Relaxed crystal structures

SnGe (P63mc), relaxed in HSE06:
{"group": "P6_3mc", "cell": {"a": 4.318, "c": 7.121}, "sites": [["Sn", "2b", "1/3", "2/3", 0], ["Ge", "2b", "1/3", "2/3", 0.3742]]}

InSb (P63mc), relaxed in HSE06:
{"group": "P6_3mc", "cell": {"a": 4.619, "c": 7.593}, "sites": [["In", "2b", "1/3", "2/3", 0], ["Sb", "2b", "1/3", "2/3", 0.3743]]}

GaSb (P63mc), relaxed in HSE06:
{"group": "P6_3mc", "cell": {"a": 4.328, "c": 7.131}, "sites": [["Ga", "2b", "1/3", "2/3", 0], ["Sb", "2b", "1/3", "2/3", 0.3741]]}

SbAs (P63mc), relaxed in HSE06:
{"group": "P6_3mc", "cell": {"a": 3.827, "c": 12.813}, "sites": [["Sb", "2b", "1/3", "2/3", 0], ["As", "2b", "1/3", "2/3", 0.3842]]}

SnSi (P63mc), relaxed in HSE06:
{"group": "P6_3mc", "cell": {"a": 4.234, "c": 6.979}, "sites": [["Sn", "2b", "1/3", "2/3", 0], ["Si", "2b", "1/3", "2/3", 0.3743]]}

InSb (P63mc), relaxed in HSE06:
{"group": "P6_3mc", "cell": {"a": 4.624, "c": 15.152}, "sites": [["In", "2a", 0, 0, 0], ["In", "2b", "1/3", "2/3", 0.2496], ["Sb", "2a", 0, 0, 0.1869], ["Sb", "2b", "1/3", "2/3", 0.4374]]}
